Relaxed structures: Fm-3m RbF(100) on Pnma CaSnO3(010)

2 cells of RbF(100) on 1 of CaSnO3(010), with [010] along [001]; the film is strained by +1.7% and −1.4% in the plane and +0.2% along its normal. The learned potential PET-MAD placed the film on the substrate, for up to three pairs of terminations. DFT then relaxed up to 6 Å on each side of the interface, with the rest of the substrate held and the rest of the film rigid, and the same atoms of each slab alone.

The interface (10 Ca, 14 F, 30 O, 14 Rb and 10 Sn atoms), relaxed in r2SCAN+rVV10:
78
Lattice="5.5101 0 0 0 5.6828 0 0 0 50.4" pbc="T T F"
O 3.226 2.615 6.777
O 5.038 5.455 6.779
Ca 2.883 0.353 6.967
Ca 5.385 3.196 6.967
O 1.038 1.751 8.343
O 1.718 4.591 8.344
Sn 0.018 0.011 8.735
Sn 2.738 2.852 8.734
O 3.804 1.102 9.156
O 4.463 3.944 9.156
O 0.571 0.222 10.71
Ca 5.439 2.531 10.723
O 2.184 3.063 10.709
Ca 2.826 5.372 10.723
O 3.842 1.141 12.252
O 4.423 3.982 12.252
Sn 0 0 12.678
Sn 2.755 2.841 12.678
O 1.087 1.7 13.103
O 1.668 4.542 13.103
Ca 2.678 0.306 14.649
O 3.325 2.624 14.649
Ca 0.077 3.147 14.649
O 4.94 5.465 14.649
O 1.087 1.7 16.195
O 1.668 4.542 16.195
Sn 0 0 16.62
Sn 2.755 2.841 16.62
O 3.842 1.141 17.046
O 4.423 3.982 17.046
O 0.57 0.218 18.592
Ca 5.433 2.535 18.592
O 2.185 3.059 18.592
Ca 2.832 5.377 18.592
O 3.849 1.142 20.124
O 4.416 3.983 20.123
Sn 2.75 2.832 20.553
Sn 0.005 5.673 20.553
O 1.089 1.689 21.013
O 1.666 4.53 21.013
O 3.302 2.627 22.509
O 4.963 5.469 22.509
Ca 2.682 0.277 22.585
Ca 0.074 3.119 22.585
O 1.162 1.632 24.193
O 1.594 4.474 24.193
Sn 5.461 0.009 24.476
Sn 2.805 2.85 24.476
O 3.862 1.159 24.794
O 4.404 4.001 24.794
F 2.587 2.81 26.655
F 0.169 5.651 26.655
Rb 5.447 2.709 26.813
Rb 2.819 5.551 26.813
Rb 2.741 2.786 29.572
F 5.494 2.793 29.634
Rb 0.032 5.627 29.57
F 2.789 5.635 29.634
Rb 0.009 2.78 32.384
F 2.764 2.78 32.384
F 0.009 5.622 32.384
Rb 2.764 5.622 32.384
F 0.009 2.78 35.184
Rb 2.764 2.78 35.184
Rb 0.009 5.622 35.184
F 2.764 5.622 35.184
Rb 0.009 2.78 37.985
F 2.764 2.78 37.985
F 0.009 5.622 37.985
Rb 2.764 5.622 37.985
F 0.01 2.783 40.812
Rb 2.773 2.789 40.782
Rb 0.018 5.63 40.782
F 2.765 5.624 40.812
F 2.762 2.779 43.535
F 0.007 5.62 43.535
Rb 0.008 2.781 43.588
Rb 2.763 5.622 43.588

The strained slab of Fm-3m RbF(100) alone (14 F and 14 Rb atoms), relaxed in r2SCAN+rVV10:
28
Lattice="5.5101 0 0 0 5.6828 0 0 0 30.24" pbc="T T F"
Rb 0.011 2.774 6.715
Rb 2.767 5.616 6.715
F 2.766 2.774 6.769
F 0.011 5.615 6.769
F 0.011 2.775 9.497
Rb 2.768 2.774 9.527
Rb 0.013 5.616 9.527
F 2.766 5.616 9.497
Rb 0.013 2.773 12.321
F 2.768 2.773 12.321
F 0.013 5.615 12.321
Rb 2.768 5.615 12.321
F 0.013 2.773 15.122
Rb 2.768 2.773 15.122
Rb 0.013 5.615 15.122
F 2.768 5.615 15.122
Rb 0.013 2.773 17.922
F 2.768 2.773 17.922
F 0.013 5.615 17.922
Rb 2.768 5.615 17.922
F 0.014 2.775 20.749
Rb 2.778 2.782 20.719
Rb 0.022 5.623 20.719
F 2.769 5.617 20.749
Rb 0.012 2.774 23.526
F 2.767 2.771 23.472
F 0.011 5.613 23.472
Rb 2.767 5.615 23.526

The interface (10 Ca, 14 F, 30 O, 14 Rb and 10 Sn atoms), relaxed in r2SCAN+rVV10:
78
Lattice="5.5101 0 0 0 5.6828 0 0 0 50.4" pbc="T T F"
O 3.768 1.106 6.508
O 4.495 3.949 6.507
Sn 5.419 0.029 6.919
Sn 2.847 2.871 6.918
O 1.173 1.613 7.256
O 1.582 4.454 7.258
Ca 2.654 0.288 8.79
Ca 0.101 3.129 8.79
O 3.332 2.624 8.872
O 4.933 5.465 8.873
O 1.091 1.69 10.376
O 1.663 4.531 10.377
Sn 2.755 2.835 10.83
Sn 0 5.676 10.831
O 3.842 1.141 11.254
O 4.423 3.982 11.254
O 0.57 0.218 12.8
Ca 5.433 2.535 12.8
O 2.185 3.059 12.8
Ca 2.832 5.377 12.8
O 3.842 1.141 14.346
O 4.423 3.982 14.346
Sn 0 0 14.771
Sn 2.755 2.841 14.771
O 1.087 1.7 15.197
O 1.668 4.542 15.197
Ca 2.678 0.306 16.743
O 3.325 2.624 16.743
Ca 0.077 3.147 16.743
O 4.94 5.465 16.743
O 1.087 1.7 18.289
O 1.668 4.542 18.289
Sn 0 0 18.714
Sn 2.755 2.841 18.714
O 3.842 1.141 19.14
O 4.423 3.982 19.14
O 0.579 0.225 20.682
Ca 5.431 2.529 20.666
O 2.176 3.066 20.682
Ca 2.834 5.371 20.666
O 3.82 1.118 22.214
O 4.446 3.96 22.215
Sn 0.009 0.007 22.652
Sn 2.747 2.848 22.652
O 1.068 1.717 23.089
O 1.688 4.558 23.089
Ca 2.831 0.357 24.465
Ca 5.435 3.198 24.465
O 3.256 2.619 24.601
O 5.01 5.46 24.601
F 2.651 0.261 26.85
F 0.107 3.103 26.85
Rb 5.446 0.312 27.101
Rb 2.823 3.154 27.101
Rb 2.741 0.241 29.815
Rb 0.028 3.082 29.814
F 5.496 0.232 29.903
F 2.784 3.073 29.903
Rb 0.01 0.235 32.639
F 2.765 0.235 32.639
F 0.01 3.077 32.639
Rb 2.765 3.077 32.639
F 0.01 0.235 35.439
Rb 2.765 0.235 35.439
Rb 0.01 3.077 35.439
F 2.765 3.077 35.439
Rb 0.01 0.235 38.239
F 2.765 0.235 38.239
F 0.01 3.077 38.239
Rb 2.765 3.077 38.239
Rb 2.775 0.244 41.036
Rb 0.019 3.085 41.036
F 0.011 0.237 41.066
F 2.766 3.079 41.066
Rb 0.009 0.236 43.843
F 2.764 0.233 43.789
F 0.008 3.075 43.789
Rb 2.764 3.077 43.843
